Relaxed structures from a DFT study of a Ga dangling bond (backed by three N) near the interface of SiO2 on the polar faces of Al0.25Ga0.75N

They can include metastable forms and reference structures, such as a clean host or a free molecule. Learned potentials proposed many of the starting structures, and made any amorphous part.

A reaction's end (Al20FGa59H6N75O73Si33, net moment 1 μB), relaxed in HSE06:
267
Lattice="11.4786 0 0 -0.4415 11.4701 0 0.8757 -0.6175 24.9292" pbc="T T T"
N 2.27 8.838 0.436
N 8.466 7.189 0.493
N 4.587 11.061 0.579
N 9.368 4.16 0.675
N 6.211 4.895 0.735
N 3.265 5.716 0.707
N 0.13 6.445 0.695
N 5.397 7.93 0.678
N 1.001 3.393 0.839
N 10.726 9.565 0.831
N 7.747 10.317 0.829
N 1.846 0.412 0.858
N 10.337 1.139 0.925
N 7.188 1.904 0.859
N 4.099 2.696 0.949
Ga 7.997 5.411 1.243
Ga 10.265 7.714 1.225
Ga 4.063 9.295 1.203
Ga 6.758 0.085 1.337
Ga 3.71 0.849 1.305
Ga 11.121 4.698 1.326
Ga 1.89 7.03 1.254
Ga 7.185 8.512 1.303
Al 1.021 10.064 1.272
Al 0.558 1.656 1.449
Ga 8.973 2.396 1.395
Ga 2.753 3.975 1.415
Al 4.987 6.172 1.366
Al 9.451 10.855 1.416
Ga 5.875 3.172 1.491
N 7.992 5.449 3.227
N 1.933 7.011 3.239
N 10.234 7.719 3.198
N 7.116 8.485 3.244
N 4.065 9.225 3.201
N 1.061 9.982 3.187
N 6.729 0.091 3.284
N 3.684 0.857 3.273
N 0.587 1.648 3.31
N 8.927 2.409 3.335
N 2.767 4 3.346
N 11.129 4.691 3.269
N 4.965 6.217 3.265
N 9.399 10.795 3.287
N 5.866 3.208 3.4
Ga 10.736 9.501 3.838
Ga 1.909 0.329 3.86
Ga 10.278 1.127 3.899
Ga 4.079 2.658 3.933
Ga 0.992 3.443 3.932
Ga 9.35 4.212 3.908
Al 6.277 4.975 3.911
Al 3.221 5.748 3.898
Ga 0.125 6.48 3.857
Ga 8.469 7.221 3.873
Al 5.379 7.987 3.851
Al 2.343 8.756 3.863
Ga 7.612 10.276 3.893
Ga 4.529 11.019 3.899
Ga 7.163 1.875 3.956
N 1.885 0.339 5.804
N 10.261 1.117 5.829
N 6.274 4.968 5.805
N 3.185 5.75 5.8
N 0.14 6.449 5.827
N 8.468 7.241 5.82
N 5.362 8.024 5.76
N 2.354 8.733 5.787
N 10.714 9.509 5.784
N 7.561 10.309 5.844
N 7.134 1.84 5.89
N 4.062 2.65 5.868
N 0.953 3.452 5.861
N 9.395 4.217 5.851
N 4.542 11.006 5.857
Ga 0.556 1.631 6.428
Ga 8.927 2.402 6.429
Al 11.135 4.696 6.438
Al 1.88 6.977 6.402
Ga 10.248 7.731 6.42
Al 4.091 9.254 6.43
Ga 1 10.023 6.412
Ga 9.366 10.787 6.403
Al 6.702 0.085 6.463
Ga 3.652 0.843 6.458
Ga 5.837 3.185 6.487
Ga 2.738 3.954 6.459
Ga 8.029 5.46 6.495
Ga 4.961 6.245 6.486
Ga 7.123 8.505 6.468
N 8.917 2.393 8.344
N 11.131 4.667 8.323
N 1.879 6.954 8.306
N 4.119 9.229 8.342
N 9.351 10.779 8.333
N 6.679 0.101 8.354
N 3.609 0.882 8.405
N 0.573 1.594 8.362
N 5.798 3.222 8.446
N 2.77 3.911 8.404
N 7.982 5.434 8.444
N 10.209 7.744 8.36
N 7.081 8.476 8.428
N 0.987 10.073 8.376
N 5.007 6.24 8.475
Al 1.873 0.373 8.943
Ga 10.242 1.107 8.928
Ga 0.068 6.463 8.918
Ga 2.329 8.754 8.88
Ga 7.152 1.896 8.992
Al 4.06 2.651 8.983
Ga 0.983 3.392 9.018
Ga 9.361 4.164 9.005
Ga 3.227 5.686 9.033
Ga 10.662 9.521 8.972
Ga 7.575 10.284 8.969
Ga 4.482 11.038 9.038
Al 6.27 4.952 9.119
Ga 8.45 7.226 9.077
Al 5.37 8.003 9.12
N 1.839 0.363 10.838
N 10.225 1.119 10.83
N 4.042 2.645 10.842
N 11.584 6.492 10.84
N 2.274 8.718 10.832
N 7.216 1.894 10.922
N 9.386 4.106 10.923
N 7.595 10.297 10.884
N 0.946 3.307 10.972
N 3.162 5.747 11.03
N 8.473 7.228 11.018
N 10.665 9.55 10.96
N 4.429 11.002 11.02
N 6.28 4.941 11.076
N 5.307 8.061 11.084
Al 1.819 6.972 11.192
Ga 0.981 10.048 11.239
Ga 6.688 0.119 11.508
Ga 3.598 0.908 11.535
Al 0.48 1.531 11.488
Al 8.961 2.362 11.523
Ga 5.809 3.092 11.533
Ga 11.157 4.675 11.503
Ga 9.331 10.842 11.474
Ga 7.159 8.539 11.642
Ga 2.718 3.879 11.691
Ga 8.124 5.406 11.676
Ga 10.256 7.731 11.695
Al 3.912 9.274 11.681
Ga 4.949 6.23 11.785
O 11.658 0.969 13.104
O 5.473 2.241 13.134
O 9.254 2.146 13.226
O 11.387 5.158 13.237
H 10.494 7.875 13.208
O 3.028 9.241 13.226
O 6.878 -0.11 13.275
F 3.083 0.976 13.317
O 8.709 5.29 13.398
O 7.517 8.907 13.406
O 5.051 6.228 13.627
O 9.052 11.052 13.656
Si 10.265 1.093 13.895
Si 7.489 10.397 13.987
Si 10.105 5.255 14.194
H 3.322 1.935 14.347
Si 5.489 2.334 14.699
Si 3.178 9.176 14.84
O 3.759 2.574 15.037
O 6.399 3.593 15.082
O 3.191 5.128 15.1
Si 4.351 6.308 15.067
O 4.375 10.206 15.11
O 10.252 4.013 15.228
O 10.156 6.551 15.204
O 3.542 7.676 15.263
O 10.663 1.46 15.425
O 7.006 10.479 15.538
O 5.805 1.099 15.655
O 1.255 3.206 15.663
Si 2.758 3.753 15.786
O 1.879 9.507 15.778
Si 5.504 10.972 15.938
Si 11.14 2.922 15.973
O 7.928 5.523 16.096
Si 7.298 4.037 16.343
O 5.309 6.254 16.404
Si 9.084 6.661 16.389
O 8.697 8.239 16.598
O 10.937 9.674 16.706
O 8.332 2.901 16.824
Si 1.007 9.392 17.144
O 3.207 3.819 17.305
Si 9.506 9.385 17.427
O 5.166 10.636 17.465
O 10.806 2.991 17.567
O 6.235 4.136 17.561
O 8.613 10.709 17.745
O 9.656 6.219 17.839
Si 5.791 5.662 17.855
O 1.106 7.953 17.938
Si 9.281 2.903 18.154
O 1.512 10.549 18.188
O 7.096 6.273 18.648
Si 3.24 4.614 18.716
O 4.512 5.613 18.828
O 1.933 5.551 18.854
O 9.924 8.878 18.911
Si 5.519 -0.419 19.017
O 9.104 1.551 18.996
Si 8.627 5.763 19.007
Si 8.578 0.032 19.101
O 8.822 4.149 19.097
O 4.567 0.891 19.153
Si 1.481 7.058 19.257
O 7.009 0.042 19.383
Si 1.758 -0.388 19.715
O 3.399 3.408 19.751
O 4.565 9.736 19.838
O 2.157 1.16 19.94
O 2.732 7.792 19.968
Si 3.626 1.848 20.076
O 11.265 10.866 20.138
Si 10.063 9.807 20.235
O 11.735 6.825 20.322
O 9.081 6.457 20.381
O 8.758 10.728 20.384
Si 3.349 9.093 20.707
O 2.208 10.234 20.753
Si 10.36 7.101 21.129
O 10.262 8.697 21.368
O 4.345 1.932 21.511
O 5.752 -0.24 22.109
O 3.65 8.652 22.245
Si 5.228 1.18 22.611
O 10.197 6.474 22.65
O 5.344 4.202 23.218
O 1.554 7.312 23.235
O 6.153 8.638 23.16
O 11.485 4.247 23.288
O 2.747 4.72 23.325
O 10.169 1.919 23.376
O 6.425 1.951 23.384
O 8.771 4.115 23.368
O 7.414 6.269 23.39
O 1.52 0.876 23.498
O 4.683 6.612 23.535
O 8.741 8.34 23.526
Si 2.689 8.384 23.543
Ga 5.995 10.372 23.529
O 8.177 -0.56 23.569
O 10.31 10.361 23.633
O 4.094 0.683 23.736
Ga 7.008 3.73 23.72
Ga 1.175 5.571 23.672
Si 8.969 6.76 23.682
O 2.006 9.872 23.65
Si 10.191 3.462 23.789
Si 4.195 5.084 23.835
Si 6.153 7.235 23.832
Ga 11.254 0.603 23.876
Si 2.694 -0.049 24.031
Si 8.839 9.859 23.993
H 1.902 2.756 24.745
H 11.548 9.043 24.741
H 8.023 1.26 24.765
H 5.069 2.12 24.868

A reaction's end (Al20FGa59H6N75O73Si33, net moment 1 μB), relaxed in HSE06:
267
Lattice="11.4786 0 0 -0.4415 11.4701 0 0.8757 -0.6175 24.9292" pbc="T T T"
N 2.255 8.856 0.435
N 8.448 7.199 0.5
N 4.57 11.076 0.569
N 9.353 4.174 0.668
N 6.195 4.907 0.726
N 3.25 5.731 0.698
N 0.115 6.46 0.685
N 5.38 7.946 0.675
N 1.833 0.432 0.844
N 7.173 1.919 0.849
N 0.986 3.409 0.829
N 10.709 9.578 0.826
N 7.729 10.333 0.829
N 10.322 1.154 0.919
N 4.084 2.708 0.933
Ga 7.98 5.42 1.241
Ga 1.875 7.044 1.248
Ga 10.25 7.727 1.221
Ga 4.048 9.311 1.199
Ga 6.741 0.101 1.329
Ga 3.694 0.863 1.297
Ga 11.106 4.712 1.318
Ga 7.169 8.528 1.302
Al 1.004 10.083 1.263
Al 0.544 1.672 1.44
Ga 8.958 2.41 1.388
Ga 2.739 3.988 1.404
Al 4.973 6.185 1.359
Al 9.436 10.87 1.408
Ga 5.858 3.185 1.48
N 7.98 5.459 3.223
N 1.922 7.023 3.231
N 10.223 7.73 3.192
N 7.104 8.496 3.24
N 4.054 9.238 3.194
N 1.049 9.996 3.177
N 6.717 0.104 3.275
N 3.673 0.869 3.263
N 0.575 1.661 3.3
N 8.915 2.422 3.327
N 2.756 4.012 3.335
N 11.117 4.704 3.261
N 4.954 6.228 3.258
N 9.388 10.807 3.279
N 5.854 3.219 3.389
Al 5.368 7.998 3.843
Ga 10.725 9.513 3.829
Ga 1.897 0.342 3.851
Ga 10.266 1.139 3.89
Ga 7.151 1.887 3.948
Ga 4.068 2.67 3.924
Ga 0.982 3.456 3.922
Ga 9.34 4.222 3.902
Al 6.266 4.984 3.904
Al 3.21 5.759 3.89
Ga 0.115 6.492 3.85
Ga 8.458 7.231 3.866
Al 2.331 8.769 3.853
Ga 7.601 10.289 3.884
Ga 4.518 11.032 3.89
N 1.878 0.35 5.794
N 10.252 1.128 5.819
N 9.39 4.225 5.846
N 6.267 4.974 5.798
N 3.178 5.758 5.794
N 0.133 6.458 5.821
N 8.461 7.248 5.812
N 5.356 8.031 5.75
N 2.346 8.743 5.776
N 10.706 9.518 5.773
N 7.554 10.319 5.834
N 4.535 11.015 5.847
N 7.126 1.85 5.881
N 4.055 2.66 5.858
N 0.947 3.464 5.851
Ga 3.646 0.852 6.448
Ga 0.548 1.642 6.416
Ga 8.918 2.41 6.425
Al 11.129 4.706 6.431
Al 1.874 6.988 6.393
Ga 10.242 7.741 6.411
Al 4.085 9.263 6.416
Ga 0.992 10.033 6.4
Ga 9.36 10.797 6.392
Al 6.696 0.095 6.454
Ga 5.829 3.191 6.484
Ga 2.732 3.961 6.452
Ga 8.023 5.466 6.488
Ga 4.957 6.252 6.476
Ga 7.118 8.515 6.457
N 6.678 0.11 8.343
N 0.567 1.608 8.348
N 8.909 2.398 8.34
N 11.129 4.674 8.318
N 1.876 6.967 8.299
N 4.117 9.233 8.323
N 9.351 10.786 8.321
N 3.608 0.889 8.391
N 5.792 3.223 8.443
N 2.768 3.916 8.4
N 7.978 5.436 8.437
N 10.207 7.751 8.351
N 7.082 8.481 8.415
N 0.982 10.084 8.359
N 5.008 6.243 8.467
Al 1.87 0.386 8.927
Ga 10.238 1.114 8.921
Ga 0.065 6.471 8.911
Ga 2.327 8.772 8.867
Ga 7.146 1.901 8.997
Al 4.056 2.65 8.986
Ga 0.979 3.398 9.008
Ga 9.359 4.167 8.999
Ga 3.224 5.698 9.007
Ga 10.66 9.529 8.962
Ga 7.575 10.293 8.954
Ga 4.482 11.041 9.026
Al 6.27 4.947 9.114
Ga 8.449 7.229 9.064
Al 5.371 8.012 9.099
N 1.831 0.382 10.806
N 10.226 1.126 10.822
N 4.029 2.643 10.849
N 11.589 6.499 10.834
N 2.275 8.742 10.82
N 7.208 1.896 10.931
N 9.393 4.106 10.918
N 10.666 9.554 10.949
N 7.602 10.299 10.867
N 0.955 3.318 10.971
N 3.164 5.763 11.013
N 8.48 7.223 11.004
N 4.442 10.989 10.989
N 6.284 4.932 11.075
N 5.316 8.062 11.062
Al 1.821 6.998 11.172
Ga 0.979 10.076 11.22
Ga 6.685 0.11 11.499
Al 0.484 1.533 11.479
Al 8.959 2.362 11.522
Ga 11.161 4.684 11.499
Ga 9.333 10.847 11.468
Ga 3.608 0.885 11.568
Ga 5.799 3.079 11.576
Ga 2.725 3.886 11.626
Ga 7.172 8.542 11.615
Ga 8.134 5.405 11.671
Ga 4.966 6.24 11.725
Ga 10.258 7.739 11.688
Al 3.921 9.275 11.676
O 11.662 0.989 13.098
O 9.252 2.142 13.222
O 5.382 2.251 13.155
O 11.42 5.156 13.238
H 10.498 7.869 13.202
O 3.077 9.106 13.233
O 6.88 -0.152 13.26
F 3.162 0.616 13.266
O 8.739 5.279 13.388
O 7.545 8.88 13.381
O 5.031 6.211 13.594
O 9.063 11.042 13.617
Si 10.265 1.087 13.884
H 3.014 4.828 13.913
Si 7.507 10.371 13.965
Si 10.13 5.237 14.193
Si 5.404 2.292 14.741
Si 3.189 9.114 14.847
O 3.137 5.034 14.878
Si 4.397 6.32 15.041
O 6.464 3.496 15.056
O 4.451 10.048 15.128
O 10.295 3.988 15.217
O 10.167 6.527 15.21
O 3.892 2.615 15.299
O 3.47 7.58 15.295
O 10.64 1.427 15.426
O 7.054 10.428 15.521
O 5.835 1.012 15.611
O 1.272 3.109 15.687
Si 2.782 3.61 15.817
O 1.906 9.471 15.794
Si 5.542 10.911 15.921
Si 11.147 2.877 15.977
O 7.931 5.492 16.098
Si 7.305 3.987 16.322
O 5.289 6.172 16.377
Si 9.093 6.628 16.394
O 8.713 8.207 16.619
O 10.957 9.641 16.711
O 8.36 2.89 16.845
O 3.085 4.228 17.227
Si 1.025 9.364 17.158
Si 9.523 9.363 17.435
O 6.229 4.1 17.544
O 5.223 10.579 17.459
O 10.828 2.975 17.571
O 8.633 10.692 17.745
O 9.679 6.185 17.84
Si 5.814 5.624 17.855
O 1.123 7.926 17.96
Si 9.307 2.895 18.167
O 1.524 10.52 18.205
O 7.121 6.246 18.623
Si 3.251 4.709 18.747
O 4.555 5.668 18.852
O 9.949 8.879 18.926
Si 5.554 -0.445 18.996
O 9.141 1.541 19.004
Si 8.649 5.744 19.011
Si 8.598 0.03 19.093
O 4.577 0.847 19.112
O 8.848 4.133 19.122
O 1.952 5.583 19.08
Si 1.474 7.106 19.335
O 7.03 0.053 19.373
O 3.481 3.375 19.585
Si 1.78 -0.369 19.715
O 4.612 9.725 19.849
O 2.158 1.193 19.872
Si 3.65 1.835 20.008
O 2.707 7.88 20.02
Si 10.075 9.815 20.247
O 11.302 10.847 20.173
O 9.069 6.461 20.382
O 11.71 6.885 20.367
O 8.777 10.743 20.383
Si 3.38 9.156 20.741
O 2.284 10.34 20.777
Si 10.325 7.125 21.153
O 10.21 8.716 21.398
O 4.343 1.947 21.456
O 5.738 -0.225 22.094
O 3.66 8.704 22.279
Si 5.206 1.198 22.581
O 10.172 6.485 22.666
O 5.328 4.224 23.203
O 1.555 7.325 23.224
O 6.149 8.653 23.154
O 11.471 4.26 23.281
O 2.733 4.733 23.314
O 10.149 1.934 23.37
O 6.399 1.97 23.36
O 8.754 4.13 23.362
O 7.392 6.278 23.392
O 1.496 0.892 23.486
O 4.665 6.632 23.53
O 8.719 8.348 23.541
Ga 5.975 10.388 23.518
O 8.16 -0.547 23.564
Si 2.676 8.405 23.552
O 10.291 10.372 23.636
O 4.065 0.706 23.699
Ga 6.99 3.746 23.709
Ga 1.162 5.586 23.663
Si 8.945 6.768 23.694
O 1.97 9.885 23.654
Si 10.175 3.477 23.782
Si 4.18 5.102 23.827
Si 6.136 7.252 23.829
Ga 11.232 0.616 23.87
Si 2.672 -0.032 24.016
Si 8.818 9.871 23.993
H 1.886 2.771 24.735
H 11.53 9.057 24.736
H 8.012 1.272 24.755
H 5.054 2.128 24.851

A reaction's end (Al20FGa59H5N75O73Si33), relaxed in HSE06:
266
Lattice="11.4786 0 0 -0.4415 11.4701 0 0.8757 -0.6175 24.9292" pbc="T T T"
N 8.491 7.181 0.498
N 2.3 8.841 0.46
N 4.62 11.066 0.602
N 9.4 4.16 0.697
N 3.292 5.719 0.733
N 0.16 6.448 0.72
N 5.419 7.935 0.703
N 6.236 4.895 0.756
N 1.882 0.418 0.879
N 10.369 1.137 0.942
N 7.22 1.907 0.881
N 1.032 3.396 0.863
N 10.754 9.567 0.855
N 7.781 10.324 0.86
N 4.131 2.696 0.963
Ga 10.291 7.716 1.24
Ga 4.091 9.303 1.227
Ga 3.744 0.85 1.324
Ga 11.152 4.702 1.349
Ga 8.025 5.411 1.257
Ga 1.92 7.036 1.277
Ga 7.217 8.514 1.316
Al 1.052 10.068 1.288
Ga 6.79 0.087 1.361
Ga 9.008 2.396 1.414
Ga 2.786 3.975 1.436
Al 5.016 6.176 1.386
Al 9.485 10.858 1.444
Al 0.59 1.657 1.466
Ga 5.905 3.173 1.51
N 8.032 5.455 3.246
N 10.272 7.726 3.219
N 4.105 9.232 3.229
N 1.102 9.987 3.206
N 6.772 0.093 3.31
N 3.726 0.86 3.296
N 0.626 1.649 3.329
N 11.167 4.696 3.294
N 5.004 6.223 3.287
N 1.971 7.019 3.264
N 7.157 8.488 3.264
N 9.443 10.798 3.316
N 8.971 2.41 3.356
N 5.907 3.211 3.421
N 2.806 4.003 3.369
Ga 1.95 0.331 3.878
Ga 10.321 1.128 3.928
Ga 1.028 3.442 3.95
Ga 9.387 4.215 3.925
Al 6.317 4.982 3.925
Al 3.26 5.755 3.914
Ga 0.163 6.489 3.876
Ga 8.511 7.227 3.897
Al 5.421 7.994 3.871
Al 2.383 8.764 3.888
Ga 10.782 9.506 3.864
Ga 7.658 10.278 3.919
Ga 4.572 11.024 3.924
Ga 7.208 1.877 3.973
Ga 4.12 2.66 3.952
N 1.939 0.343 5.822
N 6.322 4.98 5.82
N 3.231 5.761 5.819
N 8.521 7.252 5.849
N 5.413 8.031 5.784
N 2.403 8.745 5.816
N 10.775 9.519 5.812
N 10.316 1.117 5.862
N 7.189 1.843 5.907
N 4.112 2.654 5.892
N 0.993 3.449 5.882
N 9.436 4.219 5.87
N 0.185 6.46 5.85
N 7.621 10.314 5.876
N 4.596 11.013 5.888
Al 11.177 4.705 6.442
Al 1.926 6.989 6.422
Ga 9.43 10.786 6.446
Al 6.763 0.091 6.486
Ga 3.697 0.844 6.479
Ga 0.614 1.621 6.461
Ga 8.98 2.401 6.454
Ga 5.897 3.192 6.487
Ga 2.78 3.964 6.457
Ga 8.077 5.47 6.514
Ga 5.009 6.254 6.502
Ga 10.301 7.751 6.456
Ga 7.173 8.513 6.496
Al 4.141 9.26 6.454
Ga 1.055 10.038 6.457
N 11.17 4.68 8.322
N 1.931 6.966 8.328
N 6.757 0.111 8.383
N 3.672 0.889 8.432
N 0.647 1.573 8.401
N 8.977 2.387 8.373
N 5.868 3.231 8.441
N 2.809 3.922 8.399
N 10.276 7.778 8.402
N 4.177 9.238 8.369
N 1.068 10.1 8.424
N 9.438 10.771 8.381
N 8.031 5.449 8.464
N 5.056 6.25 8.502
N 7.133 8.485 8.46
Al 4.125 2.673 8.933
Ga 0.115 6.47 8.93
Ga 2.382 8.768 8.919
Al 1.958 0.378 9.049
Ga 10.31 1.104 8.969
Ga 7.209 1.911 9.022
Ga 1.005 3.391 8.991
Ga 9.408 4.169 9.01
Ga 3.273 5.694 9.023
Ga 7.658 10.287 8.998
Ga 4.558 11.049 9.033
Al 6.32 4.954 9.135
Ga 8.514 7.243 9.098
Al 5.422 8.015 9.149
Ga 10.776 9.544 9.072
N 4.103 2.725 10.775
N 0.152 6.494 10.85
N 10.306 1.122 10.869
N 0.955 3.316 10.925
N 9.425 4.106 10.92
N 2.359 8.689 10.856
N 7.698 10.294 10.913
N 1.999 0.4 11.001
N 7.256 1.912 10.972
N 3.193 5.714 11.045
N 8.537 7.242 11.036
N 4.526 11.033 11.021
N 6.317 4.932 11.095
N 5.341 8.081 11.136
N 10.829 9.585 11.069
Al 1.865 6.959 11.187
Ga 6.795 0.109 11.519
Ga 3.803 1.013 11.54
Al 9.026 2.367 11.544
Ga 2.716 3.876 11.478
Ga 11.184 4.682 11.505
Ga 9.438 10.84 11.538
Al 0.555 1.55 11.566
Ga 5.834 3.083 11.589
Ga 1.175 10.061 11.562
Ga 8.163 5.41 11.662
Ga 10.33 7.745 11.731
Ga 7.222 8.542 11.67
Al 3.942 9.341 11.661
Ga 4.988 6.223 11.797
O 5.09 1.991 13.044
O 2.702 9.723 13.115
O 11.697 0.91 13.156
O 9.314 2.122 13.233
F 2.531 3.306 13.154
O 11.385 5.164 13.234
H 10.547 7.853 13.249
O 6.931 -0.111 13.284
O 8.704 5.247 13.374
O 7.546 8.892 13.435
O 5.013 6.06 13.615
O 9.077 11.028 13.714
Si 10.292 1.067 13.944
Si 7.506 10.38 14.026
Si 10.095 5.234 14.181
O 3.28 7.677 14.638
Si 5.242 2.253 14.664
Si 3.018 9.258 14.692
O 6.409 3.405 14.776
Si 4.151 6.335 14.948
O 4.398 10.028 14.941
O 10.197 3.993 15.203
O 3.026 5.183 15.152
O 10.102 6.543 15.17
O 3.812 2.662 15.27
O 5.692 0.986 15.545
O 10.627 1.445 15.474
O 6.943 10.426 15.551
O 1.178 3.182 15.676
Si 2.706 3.72 15.777
O 1.891 9.525 15.822
O 7.766 5.581 15.894
Si 5.408 10.89 15.86
Si 11.092 2.932 15.994
Si 7.14 4.067 16.071
O 5.045 6.546 16.323
Si 8.96 6.657 16.288
O 8.654 8.253 16.528
O 8.163 3.01 16.735
O 10.931 9.643 16.658
O 5.949 4.255 17.156
Si 0.979 9.379 17.17
O 2.936 3.868 17.353
Si 9.483 9.382 17.358
O 4.936 10.558 17.36
O 10.645 3.043 17.56
O 8.619 10.73 17.636
Si 5.597 5.75 17.662
O 9.476 6.168 17.742
O 1.086 7.926 17.926
Si 9.094 2.961 18.068
O 1.449 10.524 18.237
O 6.928 6.266 18.486
Si 3.132 4.62 18.735
O 4.396 5.639 18.726
Si 5.401 -0.468 18.912
O 8.899 1.584 18.865
Si 8.438 5.767 18.919
O 9.885 8.908 18.857
Si 8.491 0.037 18.963
O 1.836 5.543 19.025
O 4.505 0.872 19.111
O 8.604 4.157 19.062
O 6.922 -0.072 19.192
Si 1.388 7.068 19.296
Si 1.705 -0.378 19.757
O 3.415 3.416 19.761
O 4.475 9.72 19.799
O 2.115 1.173 19.949
O 2.61 7.823 20.029
Si 3.6 1.846 20.057
Si 9.969 9.838 20.189
O 11.217 10.85 20.189
O 8.91 6.488 20.281
O 11.578 6.901 20.286
O 8.687 10.796 20.272
Si 3.287 9.11 20.725
O 2.175 10.278 20.81
Si 10.18 7.126 21.058
O 10.034 8.717 21.329
O 4.345 1.894 21.487
O 5.79 -0.246 22.106
O 3.647 8.665 22.252
Si 5.242 1.17 22.595
O 10.088 6.466 22.566
O 5.357 4.211 23.237
O 6.148 8.644 23.185
O 11.476 4.295 23.302
O 1.567 7.317 23.264
O 10.211 1.928 23.395
O 6.43 1.953 23.376
O 8.78 4.108 23.402
O 2.761 4.708 23.36
O 7.397 6.263 23.413
O 1.548 0.878 23.524
Ga 6.021 10.383 23.54
O 8.206 -0.558 23.595
O 4.677 6.622 23.563
O 8.73 8.335 23.586
Si 2.71 8.384 23.563
O 10.337 10.351 23.648
O 4.124 0.669 23.737
Ga 7.017 3.724 23.733
Ga 1.2 5.577 23.693
Si 8.953 6.75 23.687
O 2.02 9.868 23.691
Si 10.211 3.47 23.81
Ga 11.281 0.596 23.89
Si 4.209 5.086 23.861
Si 6.15 7.242 23.857
Si 2.722 -0.05 24.049
Si 8.865 9.859 24.021
H 8.058 1.259 24.786
H 1.936 2.76 24.769
H 11.575 9.049 24.765
H 5.101 2.113 24.88
